Relaxed structures from a DFT study of As substituting for Si at the Σ5 (001) twist grain boundary in diamond-cubic Si

They can include metastable forms and reference structures, such as a clean host or a free molecule. Learned potentials proposed many of the starting structures, and made any amorphous part.

A periodic cell (AsSi251, charge +1), relaxed in r2SCAN:
252
Lattice="8.6081 8.6081 0 -8.6081 8.6081 0 1.5371 -4.3035 33.903" pbc="T T T"
Si 1.143 3.511 0.171
Si 1.143 12.119 0.173
Si -6.32 10.156 0.414
Si 2.289 10.155 0.417
Si -2.65 10.708 0.685
Si 5.956 10.707 0.688
Si -1.779 5.955 0.909
Si -1.781 14.562 0.904
Si -3.615 7.388 1.304
Si 4.994 7.388 1.303
Si -7.921 8.691 1.3
Si 0.685 8.692 1.303
Si -5.448 5.952 1.696
Si 3.16 5.953 1.69
Si -4.583 10.704 1.916
Si 4.024 10.702 1.923
Si -0.912 1.552 2.186
Si -0.912 10.166 2.187
Si 0.239 3.514 2.42
Si 0.247 12.122 2.424
Si -6.941 7.289 2.921
Si 1.669 7.285 2.919
Si 3.609 4.063 3.049
Si -1.318 5.186 3.046
Si -1.311 13.797 3.039
Si -3.725 8.904 3.135
Si 4.885 8.899 3.139
Si 3.609 12.67 3.056
Si 1.776 3.25 4.24
Si 5.378 4.716 4.346
Si -1.873 9.739 4.28
Si 6.735 9.746 4.279
Si 1.777 11.856 4.25
Si -3.235 4.718 4.358
Si 0.058 6.455 4.379
Si 0.059 15.06 4.38
Si -5.376 8.109 4.458
Si 3.223 8.112 4.46
Si -6.146 9.989 5.625
Si 2.484 9.992 5.638
Si -2.546 2.939 5.687
Si -4.282 6.414 5.689
Si 4.351 6.419 5.677
Si -0.857 8.172 5.683
Si 7.75 8.173 5.675
Si -2.528 11.559 5.683
Si 0.881 4.758 5.769
Si 0.896 13.381 5.774
Si -2.592 7.33 7.033
Si 6.022 7.338 7.04
Si -4.316 10.712 6.979
Si 4.274 10.763 7.018
Si 0.831 0.476 7.061
Si -0.86 3.845 7.074
Si -5.969 5.574 7.096
Si 2.621 5.623 7.053
Si 0.835 9.092 7.056
Si -0.839 12.441 7.075
As 3.447 3.855 8.436
Si -1.743 5.601 8.387
Si 6.881 5.598 8.368
Si -6.851 7.336 8.388
Si 1.76 7.353 8.406
Si -3.461 9.029 8.415
Si 5.149 9.046 8.398
Si 3.449 12.46 8.437
Si -0.027 2.148 8.472
Si -0.01 10.755 8.49
Si 0.007 6.463 9.712
Si 0.013 15.066 9.719
Si -1.763 1.27 9.817
Si -3.454 4.758 9.765
Si 5.202 4.779 9.802
Si -5.154 8.167 9.802
Si 3.466 8.19 9.803
Si -1.756 9.872 9.81
Si 1.736 11.624 9.817
Si 1.686 2.995 9.858
Si -2.642 3.035 11.105
Si 0.844 4.792 11.137
Si -0.835 8.127 11.147
Si 7.772 8.127 11.14
Si -2.641 11.622 11.114
Si 0.848 13.378 11.127
Si 2.601 1.269 11.17
Si -4.276 6.454 11.186
Si 4.32 6.472 11.192
Si 2.587 9.894 11.165
Si -0.897 3.833 12.425
Si -0.895 12.451 12.423
Si 0.852 0.439 12.521
Si 4.276 2.193 12.525
Si -6.069 5.67 12.511
Si 2.54 5.672 12.523
Si 0.857 9.048 12.521
Si 4.278 10.803 12.514
Si -2.484 7.226 12.565
Si 6.129 7.227 12.566
Si -3.227 9.103 13.746
Si 5.375 9.106 13.741
Si -0.059 2.157 13.823
Si 3.23 3.893 13.849
Si -0.063 10.766 13.82
Si 3.231 12.501 13.842
Si -1.777 5.361 13.95
Si -6.736 7.474 13.918
Si 1.867 7.479 13.925
Si 6.828 5.36 13.951
Si -3.611 4.546 15.143
Si 4.997 4.547 15.148
Si -4.886 8.314 15.064
Si 3.722 8.314 15.064
Si 1.312 3.423 15.16
Si 1.314 12.032 15.154
Si -1.671 1.32 15.278
Si -1.669 9.932 15.282
Si -0.246 5.096 15.776
Si -0.245 13.705 15.774
Si 0.908 -1.551 16.011
Si 0.907 7.055 16.016
Si -4.027 6.512 16.28
Si 4.579 6.514 16.282
Si -3.163 2.657 16.504
Si 5.445 2.657 16.507
Si -0.69 -0.082 16.899
Si 3.612 1.221 16.897
Si -0.69 8.526 16.9
Si 3.612 9.83 16.896
Si 1.778 2.655 17.295
Si 1.776 11.263 17.29
Si -5.961 6.509 17.511
Si 2.647 6.509 17.515
Si -2.293 7.061 17.785
Si 6.316 7.062 17.785
Si -1.146 5.098 18.026
Si 7.463 5.098 18.025
Si 0.288 1.32 18.521
Si 0.288 9.929 18.52
Si -2.702 3.423 18.643
Si 5.906 3.425 18.644
Si 2.226 13.152 18.649
Si 2.226 4.545 18.653
Si -5.106 8.312 18.728
Si 3.502 8.314 18.729
Si 0.393 5.36 19.846
Si 0.393 13.967 19.845
Si -3.258 7.476 19.877
Si 5.35 7.476 19.878
Si -1.323 2.158 19.974
Si -4.622 3.889 19.957
Si 3.987 3.89 19.96
Si -1.323 10.766 19.974
Si 1.853 0.499 20.055
Si 1.853 9.108 20.055
Si 1.098 -1.379 21.224
Si 1.098 7.229 21.224
Si 2.947 2.19 21.297
Si -3.929 5.668 21.282
Si 4.68 5.669 21.283
Si -2.251 9.055 21.273
Si 6.357 9.055 21.274
Si 2.947 10.799 21.297
Si -0.482 3.833 21.374
Si -0.481 12.441 21.373
Si -0.554 -0.472 22.631
Si -5.723 6.455 22.608
Si 2.885 6.456 22.608
Si -0.554 8.136 22.631
Si 4.638 1.286 22.654
Si 1.26 3.031 22.707
Si -2.233 4.76 22.654
Si 6.376 4.76 22.654
Si 4.638 9.895 22.654
Si 1.26 11.639 22.707
Si 0.354 1.264 23.985
Si -3.114 3.026 24.002
Si 5.495 3.026 24.002
Si -6.523 4.759 24.044
Si 2.085 4.759 24.044
Si -1.393 6.457 24.032
Si 7.215 6.457 24.032
Si -4.859 8.172 23.992
Si 3.749 8.172 23.992
Si 0.354 9.873 23.985
Si -1.375 2.15 25.343
Si -1.375 10.758 25.343
Si 2.051 0.429 25.383
Si -4.811 3.877 25.403
Si 3.797 3.877 25.402
Si 0.34 5.605 25.371
Si 8.948 5.605 25.372
Si -3.133 7.311 25.355
Si 5.475 7.311 25.354
Si 2.051 9.038 25.383
Si 1.193 -1.299 26.731
Si -2.264 0.429 26.7
Si -0.518 3.876 26.719
Si 8.09 3.876 26.719
Si -3.941 5.603 26.748
Si 4.667 5.603 26.747
Si 1.194 7.309 26.73
Si -2.264 9.037 26.7
Si 2.908 2.156 26.759
Si 2.908 10.764 26.759
Si -0.552 -0.453 28.059
Si 4.647 1.28 28.1
Si 1.18 3.041 28.117
Si -2.216 4.742 28.11
Si 6.392 4.742 28.11
Si -5.682 6.456 28.07
Si 2.927 6.457 28.07
Si -0.552 8.155 28.058
Si 4.647 9.888 28.1
Si 1.18 11.649 28.118
Si 3.765 -0.454 29.448
Si 0.273 1.275 29.395
Si -3.104 3.019 29.448
Si 5.504 3.02 29.448
Si 3.766 8.154 29.448
Si 0.274 9.883 29.395
Si -6.52 4.778 29.471
Si 2.088 4.778 29.471
Si -1.351 6.458 29.494
Si 7.256 6.458 29.495
Si 2.014 0.473 30.729
Si 2.015 9.081 30.729
Si -1.414 2.115 30.806
Si 7.195 2.115 30.805
Si -4.823 3.859 30.829
Si 3.784 3.859 30.829
Si -3.146 7.245 30.819
Si 5.462 7.245 30.821
Si 0.435 -2.923 30.878
Si 0.435 5.684 30.878
Si -0.318 3.806 32.047
Si 8.289 3.807 32.047
Si -2.453 0.417 32.145
Si 2.856 2.149 32.128
Si -2.452 9.024 32.142
Si 2.857 10.756 32.128
Si -3.816 5.437 32.225
Si 4.791 5.437 32.226
Si 1.139 -1.053 32.257
Si 1.142 7.554 32.256
Si -1.968 4.6 33.374
Si 6.64 4.6 33.374
Si -0.692 8.369 33.45
Si -0.693 -0.239 33.454
Si 4.236 0.881 33.457
Si 4.236 9.491 33.46
Si 1.246 2.986 33.583
Si 1.246 11.594 33.581

A periodic cell (AsSi251, charge +1), relaxed in r2SCAN:
252
Lattice="8.6081 8.6081 0 -8.6081 8.6081 0 1.5371 -4.3035 33.903" pbc="T T T"
Si 1.143 3.512 0.172
Si 1.142 12.12 0.175
Si -6.319 10.157 0.415
Si 2.289 10.157 0.417
Si -2.649 10.709 0.686
Si 5.958 10.708 0.687
Si -1.781 5.955 0.906
Si -1.781 14.562 0.907
Si -3.615 7.389 1.303
Si 4.994 7.388 1.304
Si -7.92 8.691 1.3
Si 0.686 8.694 1.302
Si -5.446 5.95 1.696
Si 3.16 5.953 1.693
Si -4.583 10.705 1.918
Si 4.025 10.702 1.922
Si -0.91 1.553 2.185
Si -0.912 10.165 2.188
Si 0.241 3.515 2.421
Si 0.244 12.124 2.425
Si -6.941 7.285 2.919
Si 1.668 7.288 2.919
Si -1.318 5.187 3.042
Si -1.317 13.796 3.044
Si 3.61 4.064 3.052
Si -3.725 8.904 3.135
Si 4.884 8.9 3.139
Si 3.61 12.669 3.058
Si 1.776 3.25 4.243
Si -1.875 9.744 4.28
Si 6.737 9.744 4.278
Si 1.776 11.857 4.25
Si -3.232 4.717 4.359
Si 5.373 4.716 4.356
Si 0.054 6.457 4.374
Si 0.059 15.06 4.38
Si -5.38 8.108 4.454
Si 3.225 8.111 4.459
Si -6.128 9.99 5.624
Si 2.482 9.991 5.635
Si -2.545 2.935 5.689
Si -4.281 6.415 5.685
Si 4.333 6.416 5.686
Si -0.858 8.174 5.679
Si 7.744 8.17 5.678
Si -2.541 11.551 5.688
Si 0.892 4.773 5.764
Si 0.891 13.379 5.775
Si 0.845 0.469 7.049
Si -2.591 7.329 7.031
Si 6.017 7.328 7.041
Si -4.334 10.742 7.007
Si 4.272 10.762 7.017
Si -0.853 3.859 7.064
Si -5.97 5.573 7.09
Si 2.623 5.593 7.086
Si 0.832 9.096 7.056
Si -0.848 12.444 7.073
Si -0.065 2.128 8.446
Si 3.495 3.878 8.396
Si -1.745 5.6 8.384
Si 6.871 5.592 8.378
Si -6.853 7.331 8.387
Si 1.766 7.355 8.389
Si -3.456 9.037 8.398
Si 5.146 9.042 8.393
Si 3.446 12.46 8.435
Si -0.014 10.759 8.486
Si 0.012 6.469 9.696
Si 0.01 15.061 9.714
Si -1.774 1.265 9.828
As 1.734 3.014 9.813
Si -3.459 4.763 9.761
Si 5.168 4.76 9.78
Si -5.145 8.167 9.783
Si 3.465 8.185 9.803
Si -1.757 9.87 9.808
Si 1.734 11.622 9.815
Si -2.653 3.039 11.105
Si -0.833 8.124 11.146
Si 7.769 8.118 11.139
Si -2.631 11.633 11.105
Si 0.847 13.377 11.126
Si 2.61 1.235 11.197
Si 0.819 4.816 11.162
Si -4.28 6.459 11.188
Si 4.335 6.465 11.182
Si 2.587 9.892 11.161
Si -0.909 3.824 12.432
Si -0.892 12.445 12.426
Si 0.838 0.435 12.527
Si 4.288 2.206 12.522
Si -6.071 5.668 12.509
Si 2.557 5.672 12.519
Si 0.858 9.047 12.519
Si 4.273 10.801 12.516
Si -2.484 7.228 12.562
Si 6.124 7.227 12.57
Si -3.229 9.103 13.745
Si 5.376 9.107 13.742
Si -0.06 2.157 13.832
Si -0.058 10.765 13.822
Si 3.231 12.502 13.843
Si 3.23 3.892 13.851
Si -6.733 7.472 13.917
Si 1.865 7.476 13.922
Si -1.776 5.367 13.952
Si 6.831 5.358 13.95
Si -3.61 4.545 15.143
Si 5 4.547 15.148
Si -4.886 8.315 15.065
Si 3.722 8.311 15.063
Si 1.314 3.425 15.164
Si 1.316 12.032 15.157
Si -1.675 1.319 15.283
Si -1.669 9.933 15.28
Si -0.247 5.097 15.779
Si -0.244 13.704 15.774
Si 0.908 -1.551 16.011
Si 0.908 7.055 16.016
Si -4.026 6.513 16.279
Si 4.58 6.513 16.283
Si -3.165 2.658 16.507
Si 5.446 2.657 16.508
Si -0.69 -0.082 16.901
Si 3.613 1.221 16.898
Si -0.691 8.526 16.899
Si 3.61 9.828 16.896
Si 1.779 2.655 17.297
Si 1.777 11.264 17.293
Si -5.96 6.508 17.511
Si 2.647 6.509 17.516
Si -2.293 7.062 17.785
Si 6.316 7.061 17.786
Si -1.147 5.098 18.029
Si 7.465 5.099 18.026
Si 0.288 1.32 18.522
Si 0.288 9.929 18.52
Si -2.703 3.424 18.645
Si 5.907 3.426 18.645
Si 2.226 4.545 18.654
Si -5.107 8.312 18.729
Si 3.502 8.314 18.73
Si 2.226 13.153 18.651
Si 0.393 5.36 19.848
Si 0.394 13.968 19.846
Si -3.258 7.476 19.878
Si 5.35 7.477 19.878
Si -1.323 2.158 19.976
Si -4.622 3.89 19.96
Si 3.987 3.89 19.96
Si -1.323 10.766 19.975
Si 1.853 0.499 20.056
Si 1.852 9.108 20.056
Si 1.099 -1.379 21.225
Si 1.098 7.23 21.225
Si 2.948 2.19 21.298
Si -3.928 5.669 21.284
Si 4.68 5.669 21.284
Si -2.251 9.055 21.274
Si 6.357 9.055 21.275
Si 2.947 10.799 21.298
Si -0.482 3.833 21.375
Si -0.481 12.441 21.374
Si -0.554 -0.472 22.632
Si -5.723 6.456 22.609
Si 2.885 6.456 22.609
Si -0.554 8.136 22.632
Si 4.638 1.286 22.656
Si 1.261 3.031 22.708
Si -2.232 4.76 22.656
Si 6.376 4.761 22.655
Si 4.638 9.895 22.655
Si 1.26 11.64 22.708
Si 0.354 1.265 23.986
Si -3.113 3.026 24.003
Si 5.495 3.026 24.003
Si -6.522 4.759 24.045
Si 2.086 4.759 24.044
Si -1.393 6.458 24.034
Si 7.216 6.458 24.034
Si -4.858 8.172 23.994
Si 3.749 8.172 23.993
Si 0.354 9.873 23.986
Si -1.375 2.15 25.344
Si -1.375 10.758 25.344
Si 2.051 0.43 25.384
Si -4.81 3.877 25.404
Si 3.798 3.877 25.403
Si 0.34 5.605 25.372
Si 8.949 5.605 25.373
Si -3.133 7.312 25.356
Si 5.475 7.312 25.355
Si 2.051 9.038 25.384
Si 1.194 -1.299 26.732
Si -2.264 0.429 26.7
Si -0.517 3.876 26.72
Si 8.091 3.876 26.72
Si -3.941 5.603 26.749
Si 4.667 5.603 26.748
Si 1.194 7.309 26.731
Si -2.264 9.037 26.701
Si 2.909 2.156 26.76
Si 2.909 10.764 26.76
Si -0.552 -0.453 28.059
Si 4.647 1.28 28.101
Si 1.18 3.042 28.118
Si -2.215 4.742 28.111
Si 6.393 4.742 28.11
Si -5.681 6.457 28.071
Si 2.927 6.457 28.071
Si -0.551 8.155 28.059
Si 4.648 9.888 28.101
Si 1.18 11.65 28.119
Si 3.766 -0.454 29.449
Si 0.274 1.275 29.396
Si -3.104 3.02 29.449
Si 5.504 3.02 29.449
Si 3.767 8.154 29.449
Si 0.274 9.883 29.396
Si -6.52 4.778 29.472
Si 2.088 4.778 29.472
Si -1.351 6.458 29.495
Si 7.257 6.458 29.495
Si 2.015 0.474 30.73
Si 2.016 9.082 30.73
Si -1.413 2.115 30.806
Si 7.195 2.116 30.806
Si -4.823 3.859 30.83
Si 3.785 3.859 30.83
Si -3.145 7.246 30.82
Si 5.462 7.245 30.82
Si 0.435 -2.923 30.879
Si 0.436 5.685 30.879
Si -0.319 3.807 32.048
Si 8.289 3.807 32.048
Si -2.452 0.416 32.144
Si 2.857 2.149 32.129
Si -2.452 9.025 32.144
Si 2.858 10.757 32.13
Si -3.816 5.438 32.225
Si 4.792 5.438 32.226
Si 1.14 -1.053 32.257
Si 1.142 7.555 32.258
Si -1.968 4.601 33.374
Si 6.64 4.6 33.374
Si -0.693 -0.239 33.452
Si 4.237 0.882 33.458
Si -0.692 8.37 33.451
Si 4.237 9.489 33.46
Si 1.246 2.986 33.583
Si 1.246 11.593 33.583

A periodic cell (AsSi251, charge +1), relaxed in r2SCAN:
252
Lattice="8.6081 8.6081 0 -8.6081 8.6081 0 1.5371 -4.3035 33.903" pbc="T T T"
Si 1.143 3.513 0.174
Si 1.142 12.121 0.172
Si -6.319 10.157 0.415
Si 2.29 10.158 0.414
Si -2.651 10.71 0.685
Si 5.96 10.71 0.687
Si -1.782 5.955 0.905
Si -1.781 14.563 0.906
Si -3.616 7.388 1.303
Si 4.993 7.39 1.302
Si -7.921 8.693 1.301
Si 0.686 8.694 1.297
Si -5.45 5.952 1.694
Si 3.161 5.953 1.692
Si -4.583 10.704 1.919
Si 4.025 10.705 1.918
Si -0.909 1.556 2.188
Si -0.911 10.164 2.184
Si 0.243 3.518 2.426
Si 0.241 12.124 2.422
Si -6.941 7.288 2.92
Si 1.667 7.288 2.913
Si -1.323 5.185 3.041
Si -1.317 13.797 3.042
Si 3.608 4.064 3.053
Si -3.725 8.902 3.136
Si 4.886 8.905 3.135
Si 3.608 12.67 3.054
Si 1.771 11.864 4.248
Si 1.78 3.249 4.252
Si 6.736 9.743 4.28
Si -1.875 9.751 4.277
Si -3.238 4.719 4.359
Si 5.375 4.713 4.355
Si 0.055 6.455 4.368
Si 0.058 15.061 4.379
Si -5.382 8.114 4.457
Si 3.224 8.111 4.45
Si -6.131 9.989 5.637
Si 2.497 9.995 5.627
Si -2.545 2.939 5.684
Si -4.285 6.417 5.685
Si 4.337 6.427 5.678
Si -0.877 8.161 5.67
Si 7.751 8.172 5.678
Si -2.545 11.549 5.691
Si 0.869 4.771 5.769
Si 0.893 13.383 5.777
Si -2.604 7.336 7.039
Si 6.026 7.32 7.039
Si 0.801 9.142 7.022
Si -4.339 10.763 7.012
Si 4.275 10.768 7.019
Si 0.832 0.48 7.06
Si -0.856 3.83 7.075
Si 2.654 5.524 7.056
Si -5.971 5.58 7.096
Si -0.847 12.444 7.068
Si -1.747 5.594 8.368
Si 6.878 5.59 8.387
Si -6.848 7.343 8.391
As 1.758 7.341 8.389
Si -3.472 9.045 8.402
Si 5.154 9.041 8.383
Si 3.453 12.467 8.435
Si -0.023 2.143 8.486
Si 3.45 3.842 8.456
Si -0.02 10.769 8.506
Si 0.016 15.067 9.714
Si -1.766 1.264 9.818
Si 1.726 3.002 9.819
Si -3.45 4.761 9.77
Si 5.163 4.755 9.765
Si -0.033 6.438 9.754
Si -5.151 8.178 9.803
Si 3.506 8.202 9.836
Si -1.773 9.88 9.812
Si 1.74 11.634 9.817
Si -2.641 3.032 11.103
Si 0.859 4.758 11.138
Si 7.774 8.124 11.141
Si -2.642 11.642 11.113
Si 0.846 13.383 11.131
Si 2.588 1.277 11.166
Si 4.334 6.441 11.192
Si -4.278 6.46 11.184
Si -0.839 8.148 11.151
Si 2.574 9.902 11.168
Si -0.899 3.836 12.426
Si -0.894 12.447 12.425
Si 0.855 0.435 12.522
Si 4.276 2.191 12.515
Si -6.067 5.67 12.512
Si 2.54 5.67 12.522
Si 0.857 9.047 12.532
Si 4.282 10.799 12.513
Si -2.486 7.222 12.566
Si 6.128 7.231 12.567
Si -3.227 9.106 13.742
Si 5.378 9.105 13.744
Si -0.057 2.156 13.821
Si 3.233 3.888 13.846
Si -0.062 10.769 13.825
Si 3.23 12.499 13.84
Si -6.737 7.472 13.921
Si 1.87 7.473 13.927
Si -1.777 5.359 13.952
Si 6.828 5.358 13.951
Si -3.612 4.543 15.143
Si 4.997 4.546 15.147
Si -4.884 8.311 15.061
Si 3.723 8.314 15.066
Si 1.314 3.422 15.158
Si 1.316 12.033 15.158
Si -1.67 1.323 15.279
Si -1.67 9.93 15.281
Si -0.245 5.094 15.777
Si -0.246 13.704 15.776
Si 0.909 -1.553 16.014
Si 0.907 7.054 16.018
Si -4.029 6.51 16.28
Si 4.58 6.512 16.282
Si -3.162 2.656 16.506
Si 5.446 2.657 16.507
Si -0.689 -0.082 16.898
Si 3.614 1.219 16.895
Si -0.691 8.525 16.901
Si 3.612 9.83 16.898
Si 1.78 2.654 17.293
Si 1.778 11.263 17.294
Si -5.961 6.508 17.514
Si 2.648 6.509 17.515
Si -2.293 7.059 17.784
Si 6.316 7.062 17.785
Si -1.145 5.097 18.027
Si 7.463 5.098 18.026
Si 0.289 1.32 18.52
Si 0.288 9.928 18.521
Si -2.702 3.423 18.644
Si 5.906 3.424 18.644
Si 2.227 4.543 18.652
Si -5.106 8.312 18.728
Si 3.503 8.314 18.73
Si 2.226 13.152 18.652
Si 0.394 5.359 19.846
Si 0.393 13.968 19.846
Si -3.258 7.475 19.877
Si 5.351 7.476 19.878
Si -1.322 2.157 19.974
Si -4.621 3.889 19.959
Si 3.987 3.889 19.96
Si -1.322 10.766 19.974
Si 1.854 0.499 20.055
Si 1.853 9.107 20.056
Si 1.099 -1.379 21.224
Si 1.099 7.229 21.224
Si 2.948 2.19 21.297
Si -3.928 5.668 21.283
Si 4.68 5.669 21.283
Si -2.25 9.054 21.273
Si 6.358 9.055 21.274
Si 2.948 10.799 21.298
Si -0.481 3.832 21.374
Si -0.481 12.441 21.374
Si -0.553 -0.472 22.632
Si -5.722 6.456 22.608
Si 2.886 6.456 22.608
Si -0.554 8.136 22.631
Si 4.639 1.286 22.654
Si 1.261 3.031 22.707
Si -2.232 4.76 22.655
Si 6.376 4.76 22.655
Si 4.638 9.894 22.655
Si 1.261 11.639 22.707
Si 0.355 1.265 23.985
Si -3.113 3.026 24.003
Si 5.495 3.026 24.002
Si -6.522 4.759 24.044
Si 2.086 4.759 24.044
Si -1.392 6.457 24.032
Si 7.216 6.458 24.032
Si -4.858 8.172 23.992
Si 3.75 8.172 23.993
Si 0.354 9.872 23.985
Si -1.374 2.15 25.343
Si -1.374 10.758 25.343
Si 2.052 0.43 25.383
Si -4.81 3.877 25.402
Si 3.798 3.877 25.403
Si 0.341 5.605 25.372
Si 8.949 5.605 25.372
Si -3.132 7.311 25.355
Si 5.476 7.312 25.355
Si 2.052 9.038 25.383
Si 1.194 -1.299 26.731
Si -2.263 0.429 26.7
Si -0.517 3.876 26.719
Si 8.091 3.877 26.719
Si -3.941 5.603 26.747
Si 4.667 5.603 26.747
Si 1.194 7.309 26.73
Si -2.263 9.037 26.7
Si 2.909 2.156 26.759
Si 2.909 10.764 26.759
Si -0.551 -0.453 28.058
Si 4.648 1.28 28.1
Si 1.181 3.042 28.118
Si -2.215 4.742 28.11
Si 6.393 4.742 28.11
Si -5.681 6.457 28.07
Si 2.927 6.457 28.07
Si -0.551 8.155 28.058
Si 4.648 9.889 28.1
Si 1.18 11.65 28.117
Si 3.767 -0.454 29.448
Si 0.274 1.275 29.395
Si -3.104 3.02 29.448
Si 5.505 3.02 29.448
Si 3.766 8.155 29.448
Si 0.274 9.883 29.395
Si -6.52 4.779 29.471
Si 2.088 4.779 29.471
Si -1.351 6.458 29.494
Si 7.257 6.459 29.494
Si 2.016 0.473 30.729
Si 2.016 9.082 30.729
Si -1.413 2.116 30.805
Si 7.195 2.116 30.805
Si -4.823 3.86 30.829
Si 3.785 3.86 30.829
Si -3.145 7.246 30.819
Si 5.463 7.246 30.819
Si 0.436 -2.922 30.879
Si 0.436 5.686 30.878
Si -0.319 3.808 32.047
Si 8.29 3.807 32.047
Si -2.453 0.417 32.143
Si 2.857 2.149 32.128
Si -2.452 9.025 32.143
Si 2.857 10.757 32.128
Si -3.816 5.439 32.225
Si 4.793 5.439 32.225
Si 1.141 -1.053 32.257
Si 1.141 7.555 32.256
Si -1.968 4.601 33.374
Si 6.641 4.602 33.373
Si -0.692 -0.238 33.451
Si 4.237 0.882 33.457
Si -0.692 8.37 33.45
Si 4.236 9.491 33.458
Si 1.245 2.986 33.581
Si 1.246 11.595 33.582
